Relaxed structures from a DFT study of Au on Si's site at the Lomer edge dislocation in Si (Fd-3m)

They can include metastable forms and reference structures, such as a clean host or a free molecule. Learned potentials proposed many of the starting structures, and made any amorphous part.

The defect in the dipole's cell (AuSi559, charge +1), relaxed in r2SCAN:
560
Lattice="19.118 -19.3038 -1.9265 19.1181 19.3038 1.9234 0 0 15.3992" pbc="T T T"
Si 29.319 -4.662 -0.134
Si 19.204 -17.249 0
Si 21.216 -15.866 -0.001
Si 17.397 -15.834 0.005
Si 15.895 -11.682 -0.002
Si 19.63 -11.738 -0.001
Si 23.465 -11.737 0
Si 12.127 -11.56 -0.001
Si 25.443 -10.378 0
Si 10.196 -10.292 0
Si 14.052 -10.293 0
Si 17.783 -10.318 -0.003
Si 21.551 -10.343 -0.002
Si 8.27 -6.471 0
Si 12.111 -6.47 0
Si 15.821 -6.306 -0.002
Si 19.529 -6.188 -0.004
Si 23.402 -6.16 -0.007
Si 27.344 -6.058 -0.02
Si 31.289 -6.061 -0.015
Si 10.191 -5.234 0
Si 6.488 -5.019 0.001
Si 13.896 -5.017 -0.001
Si 17.578 -4.808 -0.003
Si 21.397 -4.8 -0.007
Si 25.29 -4.728 -0.026
Si 33.341 -4.731 -0.023
Si 9 -1.241 0
Si 11.38 -1.241 0
Si 5.415 -0.761 0.001
Si 14.966 -0.76 -0.002
Si 1.551 -0.705 0.001
Si 18.836 -0.704 -0.003
Si 22.711 -0.659 -0.007
Si 35.919 -0.66 -0.005
Si 26.61 -0.53 -0.043
Si 32.026 -0.528 -0.037
Si 29.318 -3.097 1.798
Si 18.844 -18.594 1.923
Si 17.587 -14.483 1.928
Si 21.396 -14.497 1.925
Si 19.534 -13.103 1.926
Si 23.394 -13.136 1.926
Si 15.826 -12.996 1.923
Si 10.192 -9.012 1.924
Si 14.049 -9.009 1.924
Si 17.783 -8.98 1.922
Si 21.554 -8.95 1.921
Si 25.445 -8.94 1.922
Si 29.314 -8.93 1.919
Si 8.262 -7.745 1.926
Si 12.127 -7.744 1.925
Si 15.895 -7.618 1.923
Si 19.629 -7.557 1.921
Si 23.471 -7.564 1.918
Si 27.371 -7.494 1.916
Si 10.19 -3.99 1.925
Si 6.582 -3.719 1.926
Si 13.798 -3.717 1.923
Si 17.382 -3.452 1.921
Si 21.215 -3.43 1.918
Si 25.17 -3.342 1.907
Si 33.463 -3.345 1.911
Si 8.502 -2.473 1.925
Si 11.878 -2.473 1.925
Si 4.985 -2.093 1.926
Si 15.398 -2.091 1.923
Si 19.2 -2.047 1.921
Si 23.064 -2.016 1.914
Si 35.568 -2.018 1.916
Si 27.055 -1.88 1.876
Si 31.581 -1.881 1.879
Si 7.94 1.898 1.926
Si 12.444 1.898 1.925
Si 3.941 2.023 1.926
Si 16.445 2.022 1.924
Si 20.305 2.052 1.923
Si 24.093 2.104 1.927
Si 34.54 2.107 1.928
Si 27.632 2.463 1.908
Si 31.005 2.464 1.909
Si 10.191 3.113 1.925
Si 6.044 3.345 1.925
Si 14.341 3.343 1.926
Si 18.292 3.434 1.926
Si 22.118 3.465 1.931
Si 25.714 3.714 1.923
Si 32.924 3.715 1.919
Si 29.319 3.984 1.919
Si 8.256 7.479 1.925
Si 12.133 7.478 1.926
Si 16.042 7.563 1.927
Si 19.878 7.562 1.926
Si 23.613 7.618 1.924
Si 27.38 7.743 1.923
Si 10.195 8.918 1.925
Si 14.064 8.923 1.928
Si 17.956 8.956 1.926
Si 21.726 8.982 1.926
Si 25.458 9.009 1.925
Si 23.681 12.995 1.925
Si 16.109 13.14 1.922
Si 19.977 13.11 1.925
Si 18.114 14.5 1.922
Si 21.927 14.491 1.924
Si 19.197 -17.253 3.849
Si 21.211 -15.869 3.848
Si 17.385 -15.846 3.848
Si 15.895 -11.682 3.847
Si 19.633 -11.734 3.848
Si 23.469 -11.732 3.85
Si 12.126 -11.561 3.849
Si 25.448 -10.368 3.85
Si 10.197 -10.292 3.85
Si 14.051 -10.294 3.849
Si 17.784 -10.318 3.847
Si 21.554 -10.34 3.847
Si 8.27 -6.47 3.85
Si 12.111 -6.469 3.849
Si 15.823 -6.305 3.847
Si 19.532 -6.188 3.845
Si 23.402 -6.162 3.844
Si 27.354 -6.034 3.832
Si 31.277 -6.036 3.834
Si 10.191 -5.234 3.85
Si 13.897 -5.017 3.848
Si 17.581 -4.808 3.846
Si 21.4 -4.8 3.844
Si 25.294 -4.733 3.838
Si 33.337 -4.736 3.841
Si 29.316 -4.574 3.795
Si 8.999 -1.241 3.85
Si 11.38 -1.241 3.85
Si 14.97 -0.761 3.848
Si 18.845 -0.707 3.847
Si 22.727 -0.67 3.843
Si 35.902 -0.671 3.846
Si 26.677 -0.557 3.83
Si 31.958 -0.556 3.833
Si 12.838 0.548 3.849
Si 16.785 0.669 3.849
Si 20.666 0.708 3.847
Si 24.542 0.762 3.843
Si 34.094 0.764 3.843
Si 28.128 1.24 3.841
Si 30.509 1.24 3.841
Si 25.613 5.014 3.847
Si 33.018 5.017 3.844
Si 29.316 5.227 3.845
Si 27.398 6.468 3.848
Si 31.236 6.468 3.847
Si 17.955 10.349 3.849
Si 25.455 10.293 3.849
Si 16.039 11.736 3.847
Si 19.88 11.741 3.85
Si 12.141 11.806 3.845
Si 22.119 15.847 3.849
Si 18.292 15.87 3.848
Si 20.307 17.255 3.848
Si 6.487 -5.019 3.851
Si 5.41 -0.762 3.851
Si 1.54 -0.708 3.851
Si 7.543 0.549 3.85
Si 3.601 0.67 3.85
Si 10.193 4.573 3.851
Si 6.17 4.742 3.851
Si 14.217 4.74 3.851
Si 18.111 4.804 3.851
Si 21.923 4.816 3.853
Si 8.231 6.036 3.851
Si 12.155 6.034 3.851
Si 16.112 6.164 3.852
Si 19.976 6.196 3.853
Si 23.687 6.305 3.85
Si 21.724 10.319 3.85
Si 14.065 10.36 3.851
Si 23.612 11.682 3.85
Si 18.844 -18.594 5.775
Si 17.586 -14.483 5.768
Si 21.395 -14.498 5.772
Si 19.534 -13.103 5.77
Si 23.393 -13.137 5.772
Si 15.825 -12.996 5.772
Si 10.192 -9.012 5.774
Si 14.049 -9.008 5.773
Si 17.784 -8.98 5.771
Si 21.555 -8.949 5.772
Si 25.453 -8.927 5.772
Si 29.314 -8.923 5.772
Si 8.261 -7.745 5.775
Si 12.127 -7.744 5.774
Si 15.896 -7.618 5.772
Si 19.63 -7.556 5.771
Si 23.473 -7.562 5.772
Si 27.382 -7.473 5.771
Si 10.19 -3.99 5.774
Si 6.581 -3.719 5.776
Si 13.799 -3.717 5.773
Si 17.384 -3.453 5.771
Si 21.218 -3.432 5.77
Si 25.172 -3.344 5.77
Si 33.46 -3.346 5.774
Si 29.318 -3.111 5.772
Si 8.502 -2.474 5.775
Si 11.878 -2.473 5.774
Si 4.983 -2.094 5.776
Si 15.4 -2.092 5.773
Si 19.203 -2.048 5.773
Si 23.067 -2.019 5.771
Si 35.564 -2.021 5.773
Si 27.065 -1.893 5.771
Si 31.569 -1.893 5.773
Si 7.938 1.897 5.775
Si 12.445 1.897 5.774
Si 3.938 2.022 5.775
Si 16.448 2.021 5.774
Si 20.311 2.048 5.772
Si 24.114 2.087 5.771
Si 34.518 2.09 5.772
Si 27.632 2.465 5.771
Si 31.004 2.466 5.772
Si 10.191 3.112 5.775
Si 6.042 3.344 5.775
Si 14.343 3.342 5.775
Si 18.296 3.432 5.775
Si 22.129 3.454 5.774
Si 25.714 3.715 5.774
Si 32.921 3.717 5.771
Si 29.318 3.985 5.772
Si 8.258 7.486 5.774
Si 12.132 7.484 5.775
Si 16.039 7.568 5.777
Si 19.875 7.565 5.774
Si 23.613 7.618 5.774
Si 27.381 7.742 5.772
Si 10.195 8.928 5.774
Si 14.06 8.933 5.778
Si 17.954 8.959 5.775
Si 21.725 8.982 5.776
Si 25.459 9.008 5.774
Si 23.679 12.996 5.774
Si 16.109 13.138 5.773
Si 19.975 13.11 5.774
Si 18.11 14.5 5.773
Si 21.925 14.491 5.774
Si 19.203 -17.25 7.698
Si 21.214 -15.867 7.697
Si 17.396 -15.834 7.692
Si 15.895 -11.682 7.697
Si 19.631 -11.737 7.696
Si 23.468 -11.733 7.694
Si 12.127 -11.56 7.697
Si 25.447 -10.369 7.693
Si 10.196 -10.292 7.699
Si 14.052 -10.293 7.697
Si 17.783 -10.318 7.696
Si 21.552 -10.342 7.696
Si 8.27 -6.471 7.699
Si 12.111 -6.47 7.699
Si 15.823 -6.305 7.697
Si 19.532 -6.188 7.696
Si 23.402 -6.162 7.698
Si 27.354 -6.034 7.711
Si 31.277 -6.036 7.713
Si 10.191 -5.234 7.699
Si 6.487 -5.019 7.7
Si 13.897 -5.017 7.698
Si 17.581 -4.809 7.697
Si 21.4 -4.801 7.698
Si 25.294 -4.734 7.703
Si 33.336 -4.736 7.706
Si 9 -1.241 7.699
Si 11.38 -1.241 7.699
Si 5.41 -0.763 7.7
Si 14.97 -0.761 7.697
Si 1.54 -0.709 7.701
Si 18.845 -0.707 7.697
Si 22.727 -0.67 7.698
Si 35.902 -0.671 7.7
Si 26.676 -0.557 7.71
Si 31.958 -0.556 7.714
Si 7.543 0.548 7.699
Si 12.839 0.548 7.699
Si 3.601 0.67 7.7
Si 16.785 0.669 7.699
Si 20.667 0.708 7.698
Si 24.542 0.762 7.702
Si 34.093 0.764 7.702
Si 28.127 1.24 7.702
Si 30.508 1.24 7.702
Si 10.193 4.574 7.699
Si 6.17 4.743 7.699
Si 14.217 4.741 7.699
Si 18.111 4.804 7.698
Si 21.923 4.816 7.693
Si 25.612 5.014 7.699
Si 33.018 5.016 7.697
Si 29.315 5.227 7.699
Si 8.231 6.038 7.699
Si 12.155 6.036 7.699
Si 16.112 6.164 7.699
Si 19.975 6.196 7.696
Si 23.687 6.304 7.699
Si 27.398 6.467 7.697
Si 31.235 6.468 7.697
Si 17.953 10.35 7.7
Si 21.723 10.32 7.7
Si 25.454 10.293 7.697
Si 14.057 10.374 7.699
Si 16.037 11.738 7.7
Si 19.878 11.743 7.7
Si 23.611 11.683 7.699
Si 12.128 11.829 7.7
Si 22.117 15.847 7.7
Si 18.29 15.868 7.7
Si 20.304 17.253 7.699
Si 29.316 -4.574 7.75
Si 18.854 -18.592 9.624
Si 17.586 -14.484 9.621
Si 21.396 -14.496 9.621
Si 19.533 -13.104 9.621
Si 23.394 -13.136 9.619
Si 15.826 -12.995 9.622
Si 10.192 -9.013 9.623
Si 14.049 -9.009 9.622
Si 17.783 -8.981 9.62
Si 21.552 -8.951 9.621
Si 25.444 -8.942 9.621
Si 29.314 -8.93 9.626
Si 8.261 -7.745 9.624
Si 12.126 -7.744 9.624
Si 15.895 -7.618 9.622
Si 19.628 -7.558 9.621
Si 23.47 -7.566 9.624
Si 27.37 -7.496 9.626
Si 10.19 -3.99 9.624
Si 6.582 -3.719 9.625
Si 13.798 -3.717 9.622
Si 17.382 -3.453 9.621
Si 21.215 -3.43 9.623
Si 25.17 -3.342 9.633
Si 33.462 -3.345 9.637
Si 8.502 -2.474 9.624
Si 11.878 -2.473 9.624
Si 4.985 -2.094 9.626
Si 15.398 -2.091 9.623
Si 19.2 -2.047 9.624
Si 23.064 -2.016 9.628
Si 35.567 -2.018 9.629
Si 7.939 1.898 9.623
Si 12.444 1.897 9.623
Si 3.941 2.023 9.624
Si 16.445 2.022 9.622
Si 20.305 2.052 9.621
Si 24.093 2.105 9.615
Si 34.539 2.107 9.617
Si 27.631 2.463 9.635
Si 31.005 2.464 9.634
Si 10.191 3.113 9.623
Si 6.044 3.345 9.623
Si 14.341 3.343 9.623
Si 18.293 3.433 9.623
Si 22.118 3.466 9.617
Si 25.713 3.714 9.625
Si 32.924 3.715 9.622
Si 29.319 3.983 9.625
Si 8.257 7.485 9.623
Si 12.131 7.484 9.623
Si 16.039 7.568 9.622
Si 19.877 7.562 9.622
Si 23.613 7.618 9.623
Si 27.38 7.743 9.621
Si 10.194 8.928 9.624
Si 14.06 8.933 9.621
Si 17.955 8.957 9.624
Si 21.725 8.982 9.624
Si 25.458 9.009 9.622
Si 23.679 12.996 9.624
Si 16.109 13.138 9.627
Si 19.975 13.11 9.625
Si 18.109 14.5 9.627
Si 21.925 14.491 9.625
Si 29.317 -3.097 9.747
Si 27.054 -1.88 9.666
Si 31.58 -1.882 9.668
Si 19.205 -17.248 11.548
Si 21.217 -15.865 11.547
Si 17.395 -15.835 11.547
Si 15.895 -11.682 11.547
Si 19.63 -11.738 11.547
Si 23.465 -11.738 11.545
Si 12.127 -11.56 11.548
Si 25.443 -10.379 11.544
Si 10.196 -10.292 11.549
Si 14.052 -10.293 11.548
Si 17.783 -10.318 11.546
Si 21.551 -10.343 11.546
Si 8.27 -6.471 11.549
Si 12.111 -6.471 11.548
Si 15.821 -6.306 11.546
Si 19.529 -6.189 11.545
Si 23.4 -6.161 11.548
Si 10.191 -5.234 11.549
Si 13.896 -5.017 11.548
Si 17.578 -4.808 11.547
Si 21.396 -4.801 11.548
Si 9 -1.241 11.549
Si 11.38 -1.241 11.549
Si 5.415 -0.761 11.55
Si 14.966 -0.76 11.547
Si 1.55 -0.706 11.55
Si 18.836 -0.704 11.546
Si 22.71 -0.659 11.548
Si 7.545 0.55 11.549
Si 12.836 0.549 11.548
Si 3.607 0.672 11.549
Si 16.779 0.671 11.548
Si 20.656 0.711 11.547
Si 24.515 0.788 11.537
Si 34.119 0.788 11.538
Si 10.193 4.573 11.547
Si 6.17 4.742 11.547
Si 14.216 4.74 11.548
Si 18.11 4.804 11.547
Si 21.922 4.816 11.546
Si 25.611 5.014 11.549
Si 33.019 5.017 11.546
Si 29.315 5.233 11.546
Si 8.231 6.036 11.547
Si 12.155 6.034 11.547
Si 16.111 6.164 11.546
Si 19.975 6.195 11.548
Si 23.687 6.305 11.549
Si 27.396 6.47 11.547
Si 31.237 6.471 11.546
Si 17.956 10.347 11.549
Si 21.724 10.319 11.549
Si 25.455 10.292 11.547
Si 14.065 10.361 11.549
Si 19.879 11.741 11.55
Si 23.612 11.682 11.549
Si 22.119 15.847 11.55
Si 27.341 -6.06 11.561
Si 31.286 -6.059 11.564
Si 6.488 -5.019 11.55
Si 25.288 -4.73 11.567
Si 33.34 -4.73 11.571
Si 35.918 -0.661 11.551
Si 26.608 -0.528 11.581
Si 32.024 -0.53 11.585
Si 28.124 1.219 11.554
Si 30.512 1.219 11.554
Si 16.039 11.735 11.553
Si 12.139 11.808 11.555
Si 18.292 15.87 11.552
Si 20.307 17.254 11.55
Si 29.312 -4.662 11.679
Si 18.855 -18.591 13.474
Si 17.586 -14.483 13.474
Si 21.396 -14.497 13.473
Si 19.533 -13.104 13.473
Si 23.394 -13.137 13.472
Si 15.826 -12.995 13.471
Si 10.192 -9.013 13.474
Si 14.048 -9.009 13.473
Si 17.782 -8.981 13.471
Si 21.551 -8.953 13.471
Si 25.437 -8.954 13.472
Si 29.314 -8.941 13.472
Si 8.261 -7.745 13.475
Si 12.126 -7.744 13.474
Si 15.894 -7.618 13.472
Si 19.628 -7.557 13.471
Si 23.469 -7.568 13.471
Si 27.359 -7.519 13.471
Si 10.19 -3.991 13.474
Si 6.587 -3.72 13.475
Si 13.794 -3.718 13.473
Si 17.37 -3.453 13.471
Si 21.19 -3.427 13.47
Si 25.133 -3.294 13.469
Si 33.497 -3.295 13.474
Au 29.321 -2.954 13.472
Si 8.505 -2.474 13.474
Si 11.876 -2.473 13.474
Si 4.993 -2.093 13.475
Si 15.391 -2.09 13.472
Si 19.184 -2.047 13.472
Si 23.032 -2.019 13.47
Si 35.599 -2.022 13.473
Si 27.033 -1.888 13.468
Si 31.6 -1.888 13.475
Si 7.94 1.898 13.474
Si 12.443 1.898 13.473
Si 3.942 2.024 13.474
Si 16.444 2.022 13.473
Si 20.303 2.053 13.471
Si 24.093 2.104 13.471
Si 34.539 2.107 13.472
Si 27.638 2.467 13.471
Si 30.999 2.468 13.471
Si 10.191 3.113 13.473
Si 6.044 3.345 13.473
Si 14.34 3.343 13.473
Si 18.291 3.435 13.473
Si 22.119 3.465 13.474
Si 25.715 3.711 13.473
Si 32.922 3.714 13.47
Si 29.319 3.992 13.472
Si 8.256 7.479 13.473
Si 12.133 7.478 13.473
Si 16.042 7.563 13.472
Si 19.878 7.562 13.474
Si 23.613 7.618 13.473
Si 27.38 7.743 13.472
Si 10.194 8.918 13.473
Si 14.064 8.923 13.471
Si 17.956 8.956 13.474
Si 21.725 8.982 13.475
Si 25.458 9.009 13.473
Si 23.68 12.995 13.473
Si 16.108 13.14 13.478
Si 19.977 13.11 13.474
Si 18.113 14.5 13.478
Si 21.927 14.491 13.475
Si 12.836 0.55 15.399
Si 7.546 0.55 15.4
Si 3.607 0.672 15.4
Si 16.779 0.671 15.398
Si 20.656 0.711 15.398
Si 24.516 0.787 15.406
Si 34.12 0.789 15.406
Si 28.125 1.218 15.389
Si 30.513 1.219 15.389
Si 10.193 4.572 15.399
Si 6.17 4.741 15.399
Si 14.217 4.739 15.399
Si 18.11 4.804 15.399
Si 21.923 4.816 15.399
Si 25.612 5.014 15.396
Si 33.019 5.017 15.394
Si 29.316 5.233 15.397
Si 8.23 6.034 15.399
Si 12.156 6.033 15.399
Si 16.112 6.163 15.399
Si 19.976 6.195 15.4
Si 23.687 6.305 15.399
Si 27.396 6.47 15.398
Si 31.238 6.471 15.397
Si 14.072 10.348 15.399
Si 17.957 10.346 15.399
Si 21.724 10.319 15.4
Si 25.455 10.293 15.398
Si 16.04 11.732 15.399
Si 19.88 11.742 15.4
Si 23.612 11.683 15.399
Si 12.15 11.784 15.4
Si 22.132 15.847 15.399
Si 18.319 15.874 15.4
Si 20.325 17.255 15.399
